Relaxed structures from a DFT study of SiClI2 adsorbed on Si-terminated NbSi2(10-12)

They can include metastable forms and reference structures, such as a clean host or a free molecule. Learned potentials proposed many of the starting structures, and made any amorphous part.

A slab (ClI2Nb27Si61), relaxed in rev-vdW-DF2 with the first 45 atoms held:
91
Lattice="14.3393 0 0 -4.658 10.7008 0 0 0 25" pbc="T T F"
Si 10.837 1.617 6
Si 6.56 2.243 6.037
Si -0.275 5.184 6
Si 9.787 5.81 6.037
Si 2.952 8.751 6
Si -1.325 9.377 6.037
Si 13.782 0.504 6.487
Si 2.67 4.071 6.487
Si 5.897 7.638 6.487
Nb 8.364 0.541 6.881
Si 4.105 1.081 6.863
Nb 11.592 4.108 6.881
Si 7.332 4.648 6.863
Nb 0.479 7.674 6.881
Si 10.559 8.215 6.863
Nb 0.284 2.986 7.313
Nb 3.511 6.553 7.313
Nb 6.738 10.12 7.313
Nb 1.702 0.082 7.744
Nb 4.929 3.648 7.744
Nb 8.156 7.215 7.744
Si 9.119 3.031 7.763
Si -1.993 6.598 7.763
Si 1.234 10.165 7.763
Si 12.238 1.901 8.138
Si 1.126 5.468 8.138
Si 4.353 9.035 8.138
Si 6.803 2.023 8.588
Si 2.526 2.649 8.626
Si 10.03 5.59 8.588
Si 5.753 6.216 8.626
Si -1.082 9.157 8.588
Si 8.981 9.783 8.626
Si 9.748 0.911 9.076
Si -1.364 4.478 9.076
Si 1.863 8.045 9.076
Nb 4.331 0.947 9.47
Si 0.071 1.487 9.451
Nb 7.558 4.514 9.47
Si 3.298 5.054 9.451
Nb 10.785 8.081 9.47
Si 6.525 8.621 9.451
Nb 10.589 3.393 9.901
Nb -0.523 6.96 9.901
Nb 2.704 10.526 9.901
Nb 11.995 0.498 10.303
Si 5.085 3.423 10.323
Nb 0.897 4.057 10.314
Si 8.306 6.986 10.325
Nb 4.123 7.623 10.309
Si -2.775 10.572 10.346
Si 8.214 2.304 10.708
Si 11.445 5.872 10.713
Si 0.327 9.458 10.734
Si 12.826 3.066 11.182
Si 1.733 6.629 11.16
Si 9.145 9.542 11.181
Si 4.951 10.199 11.176
Si 2.725 2.412 11.262
Si 5.958 5.997 11.26
Si 5.699 1.322 11.703
Si 8.932 4.891 11.715
Si -2.172 8.482 11.719
Nb 0.284 1.373 12.025
Nb 3.542 4.941 12.039
Nb 6.759 8.515 12.037
Si 10.457 1.896 12.209
Si -0.647 5.43 12.197
Si 2.593 9.014 12.196
Nb 6.585 3.769 12.415
Nb 9.807 7.345 12.421
Nb 3.344 0.212 12.523
Si 12.265 0.209 12.938
Nb 7.965 0.885 12.858
Nb 11.19 4.436 12.864
Si 4.387 7.364 12.947
Nb 0.103 7.985 12.874
Si 1.146 3.734 12.963
Si 4.224 2.665 13.202
Si 7.434 6.202 13.216
Si -3.803 9.791 13.169
Si 1.685 6.09 13.53
Si -2.211 6.805 13.53
Si 12.777 2.568 13.582
Si 8.915 3.292 13.605
Si 4.943 9.749 13.576
Si 1.097 10.405 13.585
Si -0.202 8.311 15.406
I -1.968 10.379 15.502
Cl -1.066 6.929 16.737
I 1.643 9.291 16.841

A slab (ClI2Nb27Si61), relaxed in rev-vdW-DF2 with the first 45 atoms held:
91
Lattice="14.3393 0 0 -4.658 10.7008 0 0 0 25" pbc="T T F"
Si 10.837 1.617 6
Si 6.56 2.243 6.037
Si -0.275 5.184 6
Si 9.787 5.81 6.037
Si 2.952 8.751 6
Si -1.325 9.377 6.037
Si 13.782 0.504 6.487
Si 2.67 4.071 6.487
Si 5.897 7.638 6.487
Nb 8.364 0.541 6.881
Si 4.105 1.081 6.863
Nb 11.592 4.108 6.881
Si 7.332 4.648 6.863
Nb 0.479 7.674 6.881
Si 10.559 8.215 6.863
Nb 0.284 2.986 7.313
Nb 3.511 6.553 7.313
Nb 6.738 10.12 7.313
Nb 1.702 0.082 7.744
Nb 4.929 3.648 7.744
Nb 8.156 7.215 7.744
Si 9.119 3.031 7.763
Si -1.993 6.598 7.763
Si 1.234 10.165 7.763
Si 12.238 1.901 8.138
Si 1.126 5.468 8.138
Si 4.353 9.035 8.138
Si 6.803 2.023 8.588
Si 2.526 2.649 8.626
Si 10.03 5.59 8.588
Si 5.753 6.216 8.626
Si -1.082 9.157 8.588
Si 8.981 9.783 8.626
Si 9.748 0.911 9.076
Si -1.364 4.478 9.076
Si 1.863 8.045 9.076
Nb 4.331 0.947 9.47
Si 0.071 1.487 9.451
Nb 7.558 4.514 9.47
Si 3.298 5.054 9.451
Nb 10.785 8.081 9.47
Si 6.525 8.621 9.451
Nb 10.589 3.393 9.901
Nb -0.523 6.96 9.901
Nb 2.704 10.526 9.901
Nb 12.008 0.49 10.316
Si 5.08 3.419 10.327
Nb 0.896 4.056 10.309
Si 8.336 7.002 10.345
Nb 4.111 7.631 10.303
Si -2.8 10.555 10.323
Si 8.219 2.307 10.715
Si 11.44 5.891 10.727
Si 0.328 9.438 10.709
Si 12.844 3.062 11.159
Si 5.921 5.974 11.185
Si 1.724 6.633 11.177
Si 4.941 10.2 11.185
Si 2.73 2.43 11.261
Si 9.178 9.546 11.256
Si 5.707 1.323 11.711
Si 8.94 4.915 11.716
Si -2.186 8.455 11.709
Nb 0.314 1.374 12.039
Nb 3.532 4.947 12.037
Nb 6.739 8.508 12.026
Si 10.462 1.866 12.203
Si -0.632 5.447 12.19
Si 2.572 9.026 12.208
Nb 3.358 0.201 12.412
Nb 6.585 3.777 12.426
Nb 9.793 7.346 12.515
Nb 7.96 0.865 12.861
Si 1.162 3.794 12.945
Nb 11.219 4.426 12.866
Si 4.383 7.336 12.939
Nb 0.077 8.013 12.863
Si 12.252 0.17 12.967
Si 4.213 2.632 13.216
Si 7.312 6.223 13.171
Si -3.67 9.802 13.197
Si 12.791 2.522 13.528
Si 8.906 3.235 13.549
Si 1.71 6.177 13.575
Si -2.131 6.832 13.582
Si 4.884 9.692 13.584
Si 1.028 10.426 13.603
Si 10.893 4.721 15.393
I 9.198 6.829 15.521
I 9.665 2.947 16.749
Cl -1.978 5.329 16.769

A slab (ClI2Nb27Si61), relaxed in rev-vdW-DF2 with the first 45 atoms held:
91
Lattice="14.3393 0 0 -4.658 10.7008 0 0 0 25" pbc="T T F"
Si 10.837 1.617 6
Si 6.56 2.243 6.037
Si -0.275 5.184 6
Si 9.787 5.81 6.037
Si 2.952 8.751 6
Si -1.325 9.377 6.037
Si 13.782 0.504 6.487
Si 2.67 4.071 6.487
Si 5.897 7.638 6.487
Nb 8.364 0.541 6.881
Si 4.105 1.081 6.863
Nb 11.592 4.108 6.881
Si 7.332 4.648 6.863
Nb 0.479 7.674 6.881
Si 10.559 8.215 6.863
Nb 0.284 2.986 7.313
Nb 3.511 6.553 7.313
Nb 6.738 10.12 7.313
Nb 1.702 0.082 7.744
Nb 4.929 3.648 7.744
Nb 8.156 7.215 7.744
Si 9.119 3.031 7.763
Si -1.993 6.598 7.763
Si 1.234 10.165 7.763
Si 12.238 1.901 8.138
Si 1.126 5.468 8.138
Si 4.353 9.035 8.138
Si 6.803 2.023 8.588
Si 2.526 2.649 8.626
Si 10.03 5.59 8.588
Si 5.753 6.216 8.626
Si -1.082 9.157 8.588
Si 8.981 9.783 8.626
Si 9.748 0.911 9.076
Si -1.364 4.478 9.076
Si 1.863 8.045 9.076
Nb 4.331 0.947 9.47
Si 0.071 1.487 9.451
Nb 7.558 4.514 9.47
Si 3.298 5.054 9.451
Nb 10.785 8.081 9.47
Si 6.525 8.621 9.451
Nb 10.589 3.393 9.901
Nb -0.523 6.96 9.901
Nb 2.704 10.526 9.901
Nb 12.008 0.489 10.309
Si 5.109 3.437 10.346
Nb 0.884 4.065 10.303
Si 8.312 6.989 10.324
Nb 4.124 7.624 10.314
Si -2.806 10.553 10.326
Si 8.213 2.325 10.732
Si 11.442 5.871 10.708
Si 0.333 9.438 10.713
Si 2.693 2.409 11.184
Si 12.836 3.066 11.176
Si 1.715 6.633 11.182
Si 4.96 10.196 11.159
Si 5.952 5.978 11.26
Si 9.185 9.563 11.26
Si 5.711 1.348 11.72
Si 8.926 4.89 11.703
Si -2.18 8.458 11.715
Nb 0.305 1.38 12.037
Nb 3.511 4.94 12.026
Nb 6.769 8.508 12.04
Si 10.48 1.879 12.197
Si -0.655 5.461 12.21
Si 2.582 8.995 12.196
Nb 3.354 0.211 12.423
Nb 9.813 7.335 12.415
Nb 6.569 3.779 12.523
Si 12.271 0.23 12.948
Nb 7.988 0.853 12.872
Si 1.153 3.774 12.938
Nb 11.191 4.452 12.858
Nb 0.078 8.002 12.865
Si 4.371 7.303 12.963
Si 4.082 2.656 13.175
Si 7.448 6.232 13.202
Si -3.679 9.768 13.217
Si 4.913 9.663 13.528
Si 1.02 10.37 13.528
Si 12.826 2.615 13.576
Si 8.983 3.269 13.582
Si 1.666 6.135 13.581
Si -2.197 6.859 13.606
Si 7.677 1.184 15.403
I 5.914 3.251 15.504
Cl 2.158 10.507 16.741
I 9.538 2.15 16.826

A slab (ClI2Nb27Si61), relaxed in rev-vdW-DF2 with the first 45 atoms held:
91
Lattice="14.3393 0 0 -4.658 10.7008 0 0 0 25" pbc="T T F"
Si 10.837 1.617 6
Si 6.56 2.243 6.037
Si -0.275 5.184 6
Si 9.787 5.81 6.037
Si 2.952 8.751 6
Si -1.325 9.377 6.037
Si 13.782 0.504 6.487
Si 2.67 4.071 6.487
Si 5.897 7.638 6.487
Nb 8.364 0.541 6.881
Si 4.105 1.081 6.863
Nb 11.592 4.108 6.881
Si 7.332 4.648 6.863
Nb 0.479 7.674 6.881
Si 10.559 8.215 6.863
Nb 0.284 2.986 7.313
Nb 3.511 6.553 7.313
Nb 6.738 10.12 7.313
Nb 1.702 0.082 7.744
Nb 4.929 3.648 7.744
Nb 8.156 7.215 7.744
Si 9.119 3.031 7.763
Si -1.993 6.598 7.763
Si 1.234 10.165 7.763
Si 12.238 1.901 8.138
Si 1.126 5.468 8.138
Si 4.353 9.035 8.138
Si 6.803 2.023 8.588
Si 2.526 2.649 8.626
Si 10.03 5.59 8.588
Si 5.753 6.216 8.626
Si -1.082 9.157 8.588
Si 8.981 9.783 8.626
Si 9.748 0.911 9.076
Si -1.364 4.478 9.076
Si 1.863 8.045 9.076
Nb 4.331 0.947 9.47
Si 0.071 1.487 9.451
Nb 7.558 4.514 9.47
Si 3.298 5.054 9.451
Nb 10.785 8.081 9.47
Si 6.525 8.621 9.451
Nb 10.589 3.393 9.901
Nb -0.523 6.96 9.901
Nb 2.704 10.526 9.901
Nb 12.009 0.489 10.307
Si 5.111 3.435 10.347
Nb 0.885 4.064 10.302
Si 8.311 6.99 10.323
Nb 4.125 7.621 10.313
Si -2.805 10.551 10.326
Si 8.211 2.326 10.729
Si 11.442 5.871 10.706
Si 0.336 9.44 10.716
Si 2.696 2.406 11.177
Si 12.838 3.064 11.174
Si 1.717 6.634 11.186
Si 4.961 10.187 11.154
Si 5.957 5.977 11.268
Si 9.184 9.563 11.259
Si 5.703 1.353 11.719
Si 8.921 4.894 11.705
Si -2.179 8.456 11.712
Nb 0.306 1.379 12.038
Nb 3.514 4.941 12.031
Nb 6.769 8.507 12.039
Si 10.482 1.878 12.194
Si -0.653 5.462 12.212
Si 2.583 9.003 12.21
Nb 3.356 0.207 12.42
Nb 9.81 7.334 12.412
Nb 6.572 3.772 12.527
Si 12.274 0.233 12.944
Nb 7.985 0.868 12.864
Si 1.161 3.774 12.935
Nb 11.195 4.453 12.855
Nb 0.076 8.001 12.862
Si 4.373 7.322 12.959
Si 4.032 2.653 13.169
Si 7.443 6.224 13.219
Si -3.678 9.765 13.215
Si 4.934 9.695 13.534
Si 12.838 2.627 13.574
Si 8.996 3.274 13.579
Si 1.661 6.132 13.586
Si -2.199 6.862 13.606
Si 1.015 10.373 13.554
Si 7.432 1.456 15.304
Cl 6.053 3.203 15.278
I 1.464 10.545 16.796
I 9.196 2.328 16.9
